Relaxed structures from a DFT study of these cases:
- a single Cu adatom on TiN(111), with a full layer of F in the places of the next N
- a 2-atom Cu cluster on TiN(111), with a full layer of F in the places of the next N
- a 3-atom Cu cluster on TiN(111), with a full layer of F in the places of the next N
- a 4-atom Cu cluster on TiN(111), with a full layer of F in the places of the next N
- a 5-atom Cu cluster on TiN(111), with a full layer of F in the places of the next N
- a 6-atom Cu cluster on TiN(111), with a full layer of F in the places of the next N

They can include metastable forms and reference structures, such as a clean host or a free molecule. Learned potentials proposed many of the starting structures, and made any amorphous part.

A slab (Cu4F12N36O12Ti48), relaxed in PBEsol with the first 48 atoms held:
112
Lattice="10.3475 0 0 -5.1737 8.9612 0 0 0 27.9" pbc="T T F"
O 1.725 0 2
O 6.898 0 2
O -0.862 1.494 2
O 4.311 1.494 2
O 1.725 2.987 2
O 6.898 2.987 2
O -0.862 4.481 2
O 4.311 4.481 2
O -3.449 5.974 2
O 1.725 5.974 2
O -0.862 7.468 2
O 4.311 7.468 2
Ti 3.449 0 2.95
Ti 8.623 0 2.95
Ti 0.862 1.494 2.95
Ti 6.036 1.494 2.95
Ti -1.725 2.987 2.95
Ti 3.449 2.987 2.95
Ti 0.862 4.481 2.95
Ti 6.036 4.481 2.95
Ti -1.725 5.974 2.95
Ti 3.449 5.974 2.95
Ti -4.312 7.468 2.95
Ti 0.862 7.468 2.95
N 0 0 4.17
N 5.174 0 4.17
N 2.587 1.494 4.17
N 7.761 1.494 4.17
N 0 2.987 4.17
N 5.174 2.987 4.17
N -2.587 4.481 4.17
N 2.587 4.481 4.17
N 0 5.974 4.17
N 5.174 5.974 4.17
N -2.587 7.468 4.17
N 2.587 7.468 4.17
Ti 1.725 0 5.389
Ti 6.898 0 5.389
Ti -0.862 1.494 5.389
Ti 4.311 1.494 5.389
Ti 1.725 2.987 5.389
Ti 6.898 2.987 5.389
Ti -0.862 4.481 5.389
Ti 4.311 4.481 5.389
Ti -3.449 5.974 5.389
Ti 1.725 5.974 5.389
Ti -0.862 7.468 5.389
Ti 4.311 7.468 5.389
N 3.448 0.003 6.612
N 0.865 1.494 6.612
N 6.038 1.494 6.615
N -1.725 2.989 6.612
N 3.448 2.985 6.613
N 0.862 4.482 6.615
N 6.038 4.481 6.612
N -1.726 5.973 6.612
N 3.448 5.975 6.612
N 0.864 7.468 6.612
N 6.035 7.467 6.615
N 3.449 8.96 6.612
Ti 0 0.004 7.849
Ti 0 2.984 7.849
Ti 5.171 2.989 7.848
Ti -2.587 4.481 7.849
Ti 2.59 4.478 7.849
Ti -2.585 7.469 7.848
Ti 2.587 7.468 7.849
Ti -0.002 8.96 7.849
Ti 2.586 1.494 7.854
Ti 7.768 1.494 7.851
Ti -0.004 5.98 7.851
Ti 5.17 5.968 7.851
N 9.483 1.494 9.032
N 4.313 4.484 9.031
N -0.861 7.465 9.03
N 1.727 0.006 9.064
N 4.305 1.494 9.063
N 1.728 2.982 9.066
N 6.9 2.99 9.055
N -0.865 4.481 9.056
N -3.449 5.972 9.055
N 1.726 5.976 9.055
N 4.309 7.468 9.056
N 1.726 8.96 9.055
Ti 8.63 0.015 10.127
Ti 0.823 1.493 10.126
Ti 6.037 1.494 10.127
Ti -1.716 2.973 10.127
Ti 3.47 3.021 10.124
Ti 0.862 4.482 10.127
Ti 6.02 4.481 10.126
Ti -1.717 5.989 10.126
Ti 3.457 5.96 10.127
Ti -4.311 7.467 10.127
Ti 0.845 7.468 10.126
Ti -1.704 8.926 10.12
F 5.172 0.004 11.387
F 2.594 1.49 11.434
F 7.754 1.494 11.384
F 0.003 2.996 11.388
F 5.182 2.985 11.388
F -2.588 4.482 11.362
F 2.58 4.483 11.389
F 0.001 5.972 11.382
F 5.177 5.979 11.384
F -2.589 7.471 11.387
F 2.586 7.469 11.36
F 5.17 8.951 11.392
Cu 2.437 1.701 13.454
Cu 0.633 0.666 14.541
Cu 4.043 2.902 14.67
Cu 2.214 1.91 15.673

A slab (Cu5F12N36O12Ti48), relaxed in r2SCAN+rVV10 with the first 48 atoms held:
113
Lattice="10.3475 0 0 -5.1737 8.9612 0 0 0 27.9" pbc="T T F"
O 1.725 0 2
O 6.898 0 2
O -0.862 1.494 2
O 4.311 1.494 2
O 1.725 2.987 2
O 6.898 2.987 2
O -0.862 4.481 2
O 4.311 4.481 2
O -3.449 5.974 2
O 1.725 5.974 2
O -0.862 7.468 2
O 4.311 7.468 2
Ti 3.449 0 2.95
Ti 8.623 0 2.95
Ti 0.862 1.494 2.95
Ti 6.036 1.494 2.95
Ti -1.725 2.987 2.95
Ti 3.449 2.987 2.95
Ti 0.862 4.481 2.95
Ti 6.036 4.481 2.95
Ti -1.725 5.974 2.95
Ti 3.449 5.974 2.95
Ti -4.312 7.468 2.95
Ti 0.862 7.468 2.95
N 0 0 4.17
N 5.174 0 4.17
N 2.587 1.494 4.17
N 7.761 1.494 4.17
N 0 2.987 4.17
N 5.174 2.987 4.17
N -2.587 4.481 4.17
N 2.587 4.481 4.17
N 0 5.974 4.17
N 5.174 5.974 4.17
N -2.587 7.468 4.17
N 2.587 7.468 4.17
Ti 1.725 0 5.389
Ti 6.898 0 5.389
Ti -0.862 1.494 5.389
Ti 4.311 1.494 5.389
Ti 1.725 2.987 5.389
Ti 6.898 2.987 5.389
Ti -0.862 4.481 5.389
Ti 4.311 4.481 5.389
Ti -3.449 5.974 5.389
Ti 1.725 5.974 5.389
Ti -0.862 7.468 5.389
Ti 4.311 7.468 5.389
N 3.449 0.005 6.629
N 8.626 0.001 6.621
N 0.864 1.494 6.621
N 6.035 1.498 6.625
N -1.723 2.991 6.629
N 3.452 2.988 6.623
N 0.862 4.484 6.627
N 6.037 4.481 6.62
N -1.721 5.975 6.621
N 3.45 5.977 6.629
N -4.312 7.472 6.625
N 0.863 7.468 6.62
Ti 0 0.009 7.871
Ti 2.582 1.504 7.876
Ti 7.762 1.487 7.869
Ti 0.009 2.982 7.873
Ti 5.173 2.996 7.871
Ti -2.591 4.49 7.87
Ti 2.588 4.473 7.872
Ti 0 5.982 7.87
Ti 5.181 5.97 7.87
Ti -2.587 7.462 7.869
Ti 2.582 7.477 7.87
Ti 0.007 8.958 7.87
N 1.719 0.008 9.1
N -0.859 1.489 9.083
N 4.312 1.503 9.105
N 1.727 2.984 9.064
N 6.891 2.993 9.093
N -0.861 4.488 9.1
N 4.318 4.478 9.082
N -3.445 5.972 9.052
N 1.72 5.98 9.095
N -0.855 7.46 9.076
N 4.313 7.478 9.098
N 1.725 8.957 9.052
Ti 8.588 0.019 10.169
Ti 0.86 1.523 10.174
Ti 6.063 1.462 10.167
Ti 3.424 3.01 10.175
Ti 8.621 2.974 10.166
Ti 0.881 4.46 10.169
Ti 6.041 4.517 10.168
Ti -1.753 5.995 10.172
Ti 3.458 5.966 10.166
Ti -4.286 7.435 10.167
Ti 0.864 7.499 10.171
Ti -1.714 8.937 10.168
F 5.169 0.013 11.446
F 2.604 1.474 11.392
F 5.207 2.988 11.405
F -2.579 4.476 11.421
F 0.004 5.974 11.391
F 5.165 5.986 11.449
F 2.596 7.464 11.421
F 5.162 8.936 11.405
F 7.761 1.509 11.459
F -0.03 3.02 11.467
F 2.58 4.525 11.478
F -2.589 7.48 11.456
Cu 0.569 2.634 13.893
Cu 2.629 3.807 13.888
Cu 0.635 0.325 13.967
Cu 4.585 2.578 13.982
Cu 2.569 1.52 14.361

A slab (Cu5F12N36O12Ti48), relaxed in r2SCAN+rVV10 with the first 48 atoms held:
113
Lattice="10.3475 0 0 -5.1737 8.9612 0 0 0 27.9" pbc="T T F"
O 1.725 0 2
O 6.898 0 2
O -0.862 1.494 2
O 4.311 1.494 2
O 1.725 2.987 2
O 6.898 2.987 2
O -0.862 4.481 2
O 4.311 4.481 2
O -3.449 5.974 2
O 1.725 5.974 2
O -0.862 7.468 2
O 4.311 7.468 2
Ti 3.449 0 2.95
Ti 8.623 0 2.95
Ti 0.862 1.494 2.95
Ti 6.036 1.494 2.95
Ti -1.725 2.987 2.95
Ti 3.449 2.987 2.95
Ti 0.862 4.481 2.95
Ti 6.036 4.481 2.95
Ti -1.725 5.974 2.95
Ti 3.449 5.974 2.95
Ti -4.312 7.468 2.95
Ti 0.862 7.468 2.95
N 0 0 4.17
N 5.174 0 4.17
N 2.587 1.494 4.17
N 7.761 1.494 4.17
N 0 2.987 4.17
N 5.174 2.987 4.17
N -2.587 4.481 4.17
N 2.587 4.481 4.17
N 0 5.974 4.17
N 5.174 5.974 4.17
N -2.587 7.468 4.17
N 2.587 7.468 4.17
Ti 1.725 0 5.389
Ti 6.898 0 5.389
Ti -0.862 1.494 5.389
Ti 4.311 1.494 5.389
Ti 1.725 2.987 5.389
Ti 6.898 2.987 5.389
Ti -0.862 4.481 5.389
Ti 4.311 4.481 5.389
Ti -3.449 5.974 5.389
Ti 1.725 5.974 5.389
Ti -0.862 7.468 5.389
Ti 4.311 7.468 5.389
N 3.448 0.005 6.623
N 8.623 0 6.619
N 0.867 1.495 6.623
N 6.037 1.498 6.633
N -1.725 2.992 6.623
N 3.449 2.987 6.62
N 0.865 4.484 6.633
N 6.041 4.482 6.623
N -1.725 5.974 6.619
N 3.448 5.979 6.624
N -4.31 7.471 6.633
N 0.867 7.47 6.623
Ti 10.339 0.011 7.87
Ti 2.59 1.5 7.869
Ti 7.774 1.494 7.87
Ti -0.003 2.978 7.868
Ti 5.165 3.001 7.87
Ti -2.584 4.485 7.868
Ti 2.603 4.48 7.871
Ti -0.007 5.986 7.87
Ti 5.168 5.963 7.87
Ti -2.573 7.465 7.87
Ti 2.589 7.473 7.868
Ti -0.007 8.954 7.868
N 9.484 1.493 9.027
N 4.311 4.48 9.031
N -0.862 7.466 9.027
N 1.734 0.017 9.104
N 4.3 1.501 9.106
N 1.736 2.981 9.104
N 6.903 2.999 9.111
N -0.881 4.484 9.096
N -3.442 5.964 9.102
N 1.732 5.984 9.111
N 4.299 7.469 9.103
N 1.737 8.946 9.095
Ti 8.655 0.052 10.177
Ti 0.799 1.505 10.178
Ti 6.046 1.469 10.16
Ti -1.687 2.937 10.178
Ti 3.471 3.029 10.169
Ti 0.838 4.476 10.16
Ti 5.986 4.495 10.171
Ti 3.485 5.937 10.172
Ti -1.698 6.029 10.177
Ti -4.305 7.476 10.163
Ti 0.8 7.477 10.178
Ti -1.684 8.911 10.178
F 2.59 1.5 11.366
F 7.754 4.482 11.369
F 2.591 7.463 11.369
F 5.189 0.026 11.472
F 7.736 1.501 11.457
F 5.232 2.931 11.528
F 0.014 3.014 11.472
F 2.509 4.504 11.532
F 0.018 5.957 11.455
F 5.206 6.031 11.521
F -2.609 7.477 11.456
F -5.155 8.947 11.454
Cu 4.926 3.175 13.553
Cu 2.877 4.357 13.556
Cu 4.963 5.603 13.72
Cu 3.051 2.291 14.701
Cu 4.189 4.26 15.438

A slab (Cu5F12N36O12Ti48, net moment 0.7 μB), relaxed in r2SCAN+rVV10 with the first 48 atoms held:
113
Lattice="10.3475 0 0 -5.1737 8.9612 0 0 0 27.9" pbc="T T F"
O 1.725 0 2
O 6.898 0 2
O -0.862 1.494 2
O 4.311 1.494 2
O 1.725 2.987 2
O 6.898 2.987 2
O -0.862 4.481 2
O 4.311 4.481 2
O -3.449 5.974 2
O 1.725 5.974 2
O -0.862 7.468 2
O 4.311 7.468 2
Ti 3.449 0 2.95
Ti 8.623 0 2.95
Ti 0.862 1.494 2.95
Ti 6.036 1.494 2.95
Ti -1.725 2.987 2.95
Ti 3.449 2.987 2.95
Ti 0.862 4.481 2.95
Ti 6.036 4.481 2.95
Ti -1.725 5.974 2.95
Ti 3.449 5.974 2.95
Ti -4.312 7.468 2.95
Ti 0.862 7.468 2.95
N 0 0 4.17
N 5.174 0 4.17
N 2.587 1.494 4.17
N 7.761 1.494 4.17
N 0 2.987 4.17
N 5.174 2.987 4.17
N -2.587 4.481 4.17
N 2.587 4.481 4.17
N 0 5.974 4.17
N 5.174 5.974 4.17
N -2.587 7.468 4.17
N 2.587 7.468 4.17
Ti 1.725 0 5.389
Ti 6.898 0 5.389
Ti -0.862 1.494 5.389
Ti 4.311 1.494 5.389
Ti 1.725 2.987 5.389
Ti 6.898 2.987 5.389
Ti -0.862 4.481 5.389
Ti 4.311 4.481 5.389
Ti -3.449 5.974 5.389
Ti 1.725 5.974 5.389
Ti -0.862 7.468 5.389
Ti 4.311 7.468 5.389
N 8.623 0 6.624
N 0.862 1.494 6.632
N 6.037 1.493 6.623
N -1.725 2.986 6.622
N 3.448 2.991 6.624
N 0.866 4.48 6.624
N 6.036 4.481 6.632
N -1.728 5.977 6.624
N 3.447 5.972 6.623
N -4.307 7.469 6.623
N 0.862 7.469 6.633
N -1.725 8.958 6.624
Ti 5.168 0.008 7.881
Ti 2.598 1.492 7.859
Ti 7.762 1.495 7.857
Ti -0.005 2.996 7.878
Ti 5.17 2.978 7.877
Ti -2.579 4.477 7.88
Ti 2.586 4.484 7.881
Ti -0.006 5.965 7.86
Ti 5.168 5.983 7.861
Ti -2.584 7.472 7.879
Ti 2.595 7.464 7.879
Ti 5.171 8.953 7.881
N 4.314 1.495 9.041
N -0.861 4.478 9.041
N 4.309 7.467 9.038
N 6.902 0.006 9.097
N 9.477 1.491 9.093
N 1.726 3.001 9.1
N 6.906 2.981 9.092
N 4.3 4.478 9.096
N -3.439 5.982 9.099
N 1.732 5.964 9.096
N -0.873 7.474 9.103
N -3.446 8.952 9.099
Ti 3.464 0.05 10.176
Ti 0.863 1.492 10.166
Ti 6.001 1.504 10.169
Ti 3.471 2.945 10.174
Ti -1.703 3.017 10.169
Ti 0.814 4.492 10.178
Ti 6.028 4.483 10.169
Ti -1.693 5.932 10.174
Ti 3.482 6.014 10.178
Ti 0.865 7.457 10.167
Ti 5.98 7.459 10.175
Ti 3.471 8.924 10.174
F 0.014 0.018 11.448
F 7.762 1.492 11.382
F 0.01 2.977 11.444
F 2.585 4.479 11.378
F 7.741 4.463 11.436
F -2.595 7.466 11.354
F 2.569 7.469 11.445
F 0.035 8.953 11.431
F 2.546 1.524 11.536
F 5.176 2.998 11.451
F 0.019 5.989 11.54
F 5.182 5.958 11.454
Cu 2.838 0.703 13.518
Cu -0.766 6.344 13.55
Cu -0.418 8.602 14.202
Cu -2.657 5.291 14.352
Cu -2.487 7.578 14.498

A slab (Cu5F12N36O12Ti48, net moment 0.5 μB), relaxed in r2SCAN+rVV10 with the first 48 atoms held:
113
Lattice="10.3475 0 0 -5.1737 8.9612 0 0 0 27.9" pbc="T T F"
O 1.725 0 2
O 6.898 0 2
O -0.862 1.494 2
O 4.311 1.494 2
O 1.725 2.987 2
O 6.898 2.987 2
O -0.862 4.481 2
O 4.311 4.481 2
O -3.449 5.974 2
O 1.725 5.974 2
O -0.862 7.468 2
O 4.311 7.468 2
Ti 3.449 0 2.95
Ti 8.623 0 2.95
Ti 0.862 1.494 2.95
Ti 6.036 1.494 2.95
Ti -1.725 2.987 2.95
Ti 3.449 2.987 2.95
Ti 0.862 4.481 2.95
Ti 6.036 4.481 2.95
Ti -1.725 5.974 2.95
Ti 3.449 5.974 2.95
Ti -4.312 7.468 2.95
Ti 0.862 7.468 2.95
N 0 0 4.17
N 5.174 0 4.17
N 2.587 1.494 4.17
N 7.761 1.494 4.17
N 0 2.987 4.17
N 5.174 2.987 4.17
N -2.587 4.481 4.17
N 2.587 4.481 4.17
N 0 5.974 4.17
N 5.174 5.974 4.17
N -2.587 7.468 4.17
N 2.587 7.468 4.17
Ti 1.725 0 5.389
Ti 6.898 0 5.389
Ti -0.862 1.494 5.389
Ti 4.311 1.494 5.389
Ti 1.725 2.987 5.389
Ti 6.898 2.987 5.389
Ti -0.862 4.481 5.389
Ti 4.311 4.481 5.389
Ti -3.449 5.974 5.389
Ti 1.725 5.974 5.389
Ti -0.862 7.468 5.389
Ti 4.311 7.468 5.389
N 3.449 0.001 6.626
N 8.623 -0.001 6.624
N 0.861 1.492 6.623
N 6.036 1.495 6.624
N -1.724 2.988 6.626
N 3.452 2.988 6.624
N 0.862 4.482 6.624
N 6.037 4.481 6.624
N -1.723 5.976 6.624
N 3.449 5.974 6.627
N -4.312 7.469 6.624
N 0.861 7.468 6.624
Ti 5.176 0 7.874
Ti 10.346 0 7.872
Ti 2.583 1.501 7.872
Ti 7.761 1.49 7.872
Ti 0.006 2.986 7.872
Ti 5.176 2.99 7.872
Ti -2.586 4.485 7.874
Ti 2.585 4.476 7.873
Ti 0 5.975 7.873
Ti 5.177 5.972 7.871
Ti -2.587 7.465 7.873
Ti 2.583 7.47 7.873
N 1.722 0 9.085
N 6.898 0 9.073
N -0.861 1.493 9.088
N 4.314 1.496 9.085
N 1.724 2.988 9.077
N 6.894 2.988 9.083
N -0.86 4.482 9.09
N 4.312 4.48 9.089
N -3.449 5.975 9.072
N 1.723 5.974 9.088
N -0.86 7.466 9.085
N 4.313 7.472 9.085
Ti 8.608 0.003 10.171
Ti 0.875 1.492 10.157
Ti 6.047 1.483 10.172
Ti 3.446 2.975 10.158
Ti 8.604 2.985 10.16
Ti 0.864 4.481 10.156
Ti 6.041 4.494 10.171
Ti -1.738 5.979 10.171
Ti 3.46 5.99 10.161
Ti -4.304 7.454 10.171
Ti 0.866 7.48 10.171
Ti -1.723 8.957 10.17
F 0.002 0.009 11.418
F 5.171 0.002 11.434
F 2.585 1.501 11.44
F 7.769 1.502 11.444
F 5.166 2.991 11.419
F -2.579 4.473 11.436
F 0.009 5.962 11.423
F 5.163 5.973 11.442
F -2.585 7.471 11.436
F 2.592 7.459 11.437
F -0.006 2.991 11.521
F 2.588 4.485 11.524
Cu 0.388 2.815 13.507
Cu 2.519 4.056 13.512
Cu 1.683 3.028 15.425
Cu -0.25 1.81 15.467
Cu 3.672 4.149 15.489

A slab (Cu5F12N36O12Ti48, net moment 0.4 μB), relaxed in r2SCAN+rVV10 with the first 48 atoms held:
113
Lattice="10.3475 0 0 -5.1737 8.9612 0 0 0 27.9" pbc="T T F"
O 1.725 0 2
O 6.898 0 2
O -0.862 1.494 2
O 4.311 1.494 2
O 1.725 2.987 2
O 6.898 2.987 2
O -0.862 4.481 2
O 4.311 4.481 2
O -3.449 5.974 2
O 1.725 5.974 2
O -0.862 7.468 2
O 4.311 7.468 2
Ti 3.449 0 2.95
Ti 8.623 0 2.95
Ti 0.862 1.494 2.95
Ti 6.036 1.494 2.95
Ti -1.725 2.987 2.95
Ti 3.449 2.987 2.95
Ti 0.862 4.481 2.95
Ti 6.036 4.481 2.95
Ti -1.725 5.974 2.95
Ti 3.449 5.974 2.95
Ti -4.312 7.468 2.95
Ti 0.862 7.468 2.95
N 0 0 4.17
N 5.174 0 4.17
N 2.587 1.494 4.17
N 7.761 1.494 4.17
N 0 2.987 4.17
N 5.174 2.987 4.17
N -2.587 4.481 4.17
N 2.587 4.481 4.17
N 0 5.974 4.17
N 5.174 5.974 4.17
N -2.587 7.468 4.17
N 2.587 7.468 4.17
Ti 1.725 0 5.389
Ti 6.898 0 5.389
Ti -0.862 1.494 5.389
Ti 4.311 1.494 5.389
Ti 1.725 2.987 5.389
Ti 6.898 2.987 5.389
Ti -0.862 4.481 5.389
Ti 4.311 4.481 5.389
Ti -3.449 5.974 5.389
Ti 1.725 5.974 5.389
Ti -0.862 7.468 5.389
Ti 4.311 7.468 5.389
N 3.447 0.004 6.624
N 0.866 1.494 6.624
N 6.037 1.496 6.634
N -1.725 2.991 6.624
N 3.449 2.986 6.623
N 0.864 4.483 6.634
N 6.04 4.481 6.624
N -1.725 5.973 6.622
N 3.448 5.978 6.624
N -4.311 7.469 6.634
N 0.866 7.469 6.624
N 3.448 8.96 6.622
Ti 10.339 0.011 7.871
Ti 2.589 1.499 7.87
Ti 7.774 1.494 7.871
Ti -0.003 2.977 7.87
Ti 5.165 3.001 7.872
Ti -2.585 4.484 7.869
Ti 2.603 4.48 7.872
Ti -0.007 5.986 7.871
Ti 5.167 5.963 7.871
Ti -2.574 7.465 7.871
Ti 2.588 7.471 7.869
Ti -0.007 8.953 7.87
N -0.863 1.493 9.028
N 4.311 4.48 9.031
N -0.862 7.467 9.028
N 1.734 0.016 9.104
N 4.3 1.5 9.106
N 1.736 2.98 9.104
N 6.902 2.999 9.11
N -0.881 4.483 9.096
N -3.443 5.964 9.102
N 1.732 5.984 9.11
N 4.299 7.468 9.103
N 1.736 8.946 9.094
Ti 8.654 0.051 10.178
Ti 0.799 1.504 10.18
Ti 6.046 1.469 10.16
Ti -1.688 2.937 10.18
Ti 3.47 3.028 10.169
Ti 0.838 4.476 10.16
Ti 5.986 4.494 10.173
Ti 3.484 5.936 10.174
Ti -1.698 6.028 10.178
Ti -4.306 7.476 10.164
Ti 0.801 7.475 10.179
Ti -1.685 8.911 10.18
F 2.59 1.5 11.371
F 7.754 4.481 11.374
F 2.591 7.462 11.374
F 5.189 0.026 11.469
F 7.736 1.498 11.459
F 5.23 2.93 11.531
F 0.014 3.014 11.469
F 2.509 4.502 11.534
F 0.016 5.955 11.456
F 5.205 6.029 11.521
F -2.609 7.474 11.457
F -5.158 8.946 11.455
Cu 4.926 3.174 13.555
Cu 2.876 4.357 13.557
Cu 4.962 5.602 13.718
Cu 3.05 2.29 14.702
Cu 4.189 4.26 15.44

A slab (Cu5F12N36O12Ti48, net moment 0.4 μB), relaxed in r2SCAN+rVV10 with the first 48 atoms held:
113
Lattice="10.3475 0 0 -5.1737 8.9612 0 0 0 27.9" pbc="T T F"
O 1.725 0 2
O 6.898 0 2
O -0.862 1.494 2
O 4.311 1.494 2
O 1.725 2.987 2
O 6.898 2.987 2
O -0.862 4.481 2
O 4.311 4.481 2
O -3.449 5.974 2
O 1.725 5.974 2
O -0.862 7.468 2
O 4.311 7.468 2
Ti 3.449 0 2.95
Ti 8.623 0 2.95
Ti 0.862 1.494 2.95
Ti 6.036 1.494 2.95
Ti -1.725 2.987 2.95
Ti 3.449 2.987 2.95
Ti 0.862 4.481 2.95
Ti 6.036 4.481 2.95
Ti -1.725 5.974 2.95
Ti 3.449 5.974 2.95
Ti -4.312 7.468 2.95
Ti 0.862 7.468 2.95
N 0 0 4.17
N 5.174 0 4.17
N 2.587 1.494 4.17
N 7.761 1.494 4.17
N 0 2.987 4.17
N 5.174 2.987 4.17
N -2.587 4.481 4.17
N 2.587 4.481 4.17
N 0 5.974 4.17
N 5.174 5.974 4.17
N -2.587 7.468 4.17
N 2.587 7.468 4.17
Ti 1.725 0 5.389
Ti 6.898 0 5.389
Ti -0.862 1.494 5.389
Ti 4.311 1.494 5.389
Ti 1.725 2.987 5.389
Ti 6.898 2.987 5.389
Ti -0.862 4.481 5.389
Ti 4.311 4.481 5.389
Ti -3.449 5.974 5.389
Ti 1.725 5.974 5.389
Ti -0.862 7.468 5.389
Ti 4.311 7.468 5.389
N 3.447 0.003 6.625
N 0.867 1.494 6.625
N 6.036 1.492 6.634
N -1.727 2.99 6.622
N 3.446 2.982 6.625
N 0.862 4.481 6.634
N 6.038 4.479 6.624
N -1.727 5.972 6.624
N 3.448 5.977 6.622
N -4.311 7.467 6.634
N 0.866 7.468 6.624
N 3.448 8.959 6.624
Ti -0.001 0.009 7.875
Ti 2.587 1.49 7.875
Ti 7.772 1.493 7.872
Ti -0.005 2.98 7.873
Ti 5.166 2.991 7.874
Ti 2.596 4.481 7.872
Ti 7.758 4.479 7.868
Ti -0.006 5.985 7.873
Ti 5.17 5.965 7.872
Ti -2.576 7.469 7.874
Ti 2.588 7.467 7.867
Ti -0.007 8.953 7.874
N 9.477 1.493 9.022
N 4.316 4.488 9.021
N -0.861 7.464 9.029
N 1.735 0.012 9.12
N 4.294 1.488 9.116
N 1.732 2.975 9.108
N 6.907 3 9.097
N -0.875 4.479 9.097
N -3.443 5.962 9.103
N 1.732 5.984 9.098
N 4.296 7.466 9.097
N 1.73 8.95 9.103
Ti 8.651 0.049 10.177
Ti 0.779 1.498 10.17
Ti 6.045 1.505 10.164
Ti -1.696 2.936 10.178
Ti 3.49 3.06 10.168
Ti 0.862 4.484 10.171
Ti 5.979 4.477 10.178
Ti 3.476 5.923 10.178
Ti -1.688 6.007 10.171
Ti 0.812 7.456 10.174
Ti 6.019 7.462 10.162
Ti -1.683 8.902 10.171
F 2.567 1.547 11.442
F -2.586 4.484 11.374
F 2.585 7.467 11.372
F 5.224 0.016 11.505
F 7.739 1.491 11.459
F 0.014 3.001 11.459
F 5.176 2.965 11.465
F 2.57 4.47 11.461
F 0.004 5.958 11.466
F 5.187 5.992 11.458
F -2.631 7.406 11.539
F -5.162 8.942 11.46
Cu 2.598 1.244 13.474
Cu -2.584 7.839 13.558
Cu 4.708 0.057 13.718
Cu 0.864 0.111 14.629
Cu 3.121 0.131 15.412

A slab (Cu5F12N36O12Ti48, net moment 0.9 μB), relaxed in RPBE with the first 48 atoms held:
113
Lattice="10.3475 0 0 -5.1737 8.9612 0 0 0 27.9" pbc="T T F"
O 1.725 0 2
O 6.898 0 2
O -0.862 1.494 2
O 4.311 1.494 2
O 1.725 2.987 2
O 6.898 2.987 2
O -0.862 4.481 2
O 4.311 4.481 2
O -3.449 5.974 2
O 1.725 5.974 2
O -0.862 7.468 2
O 4.311 7.468 2
Ti 3.449 0 2.95
Ti 8.623 0 2.95
Ti 0.862 1.494 2.95
Ti 6.036 1.494 2.95
Ti -1.725 2.987 2.95
Ti 3.449 2.987 2.95
Ti 0.862 4.481 2.95
Ti 6.036 4.481 2.95
Ti -1.725 5.974 2.95
Ti 3.449 5.974 2.95
Ti -4.312 7.468 2.95
Ti 0.862 7.468 2.95
N 0 0 4.17
N 5.174 0 4.17
N 2.587 1.494 4.17
N 7.761 1.494 4.17
N 0 2.987 4.17
N 5.174 2.987 4.17
N -2.587 4.481 4.17
N 2.587 4.481 4.17
N 0 5.974 4.17
N 5.174 5.974 4.17
N -2.587 7.468 4.17
N 2.587 7.468 4.17
Ti 1.725 0 5.389
Ti 6.898 0 5.389
Ti -0.862 1.494 5.389
Ti 4.311 1.494 5.389
Ti 1.725 2.987 5.389
Ti 6.898 2.987 5.389
Ti -0.862 4.481 5.389
Ti 4.311 4.481 5.389
Ti -3.449 5.974 5.389
Ti 1.725 5.974 5.389
Ti -0.862 7.468 5.389
Ti 4.311 7.468 5.389
N 8.622 0.003 6.659
N 0.863 1.494 6.668
N 6.038 1.493 6.658
N 3.448 2.99 6.659
N 8.622 2.986 6.658
N 0.866 4.48 6.658
N 6.036 4.481 6.668
N -1.727 5.977 6.658
N 3.447 5.972 6.658
N -4.308 7.469 6.658
N 0.862 7.469 6.668
N -1.725 8.959 6.657
Ti 5.168 0.01 7.93
Ti 2.601 1.492 7.914
Ti 7.76 1.497 7.916
Ti -0.006 2.997 7.927
Ti 5.17 2.977 7.925
Ti -2.577 4.479 7.929
Ti 2.587 4.483 7.932
Ti -0.006 5.963 7.913
Ti 5.167 5.986 7.914
Ti -2.587 7.471 7.93
Ti 2.599 7.467 7.925
Ti 5.171 8.952 7.928
N 4.312 1.493 9.114
N -0.862 4.481 9.111
N 4.313 7.467 9.111
N 6.902 0.009 9.179
N 9.476 1.495 9.178
N 1.729 2.998 9.179
N 6.904 2.979 9.174
N 4.302 4.481 9.177
N -3.442 5.983 9.18
N 1.731 5.966 9.173
N -0.872 7.471 9.18
N -3.444 8.952 9.176
Ti 3.465 0.052 10.281
Ti 0.87 1.492 10.27
Ti 5.989 1.501 10.274
Ti 3.473 2.938 10.276
Ti -1.702 3.031 10.275
Ti 0.808 4.492 10.276
Ti 6.035 4.48 10.27
Ti -1.687 5.931 10.279
Ti 3.479 6.02 10.276
Ti 0.862 7.457 10.269
Ti 5.983 7.465 10.277
Ti 3.475 8.918 10.273
F 7.76 1.494 11.526
F 2.586 4.48 11.524
F -2.586 7.468 11.521
F 0.004 0.015 11.598
F 2.57 1.5 11.61
F 0.007 2.979 11.598
F 5.18 3.002 11.605
F 7.747 4.482 11.6
F 0.011 5.986 11.611
F 5.181 5.961 11.601
F 2.576 7.469 11.598
F 0.01 8.953 11.595
Cu -0.567 8.605 15.252
Cu -0.532 6.197 15.517
Cu 2.56 0.802 15.617
Cu -2.526 7.441 16.053
Cu -2.471 5.098 16.354
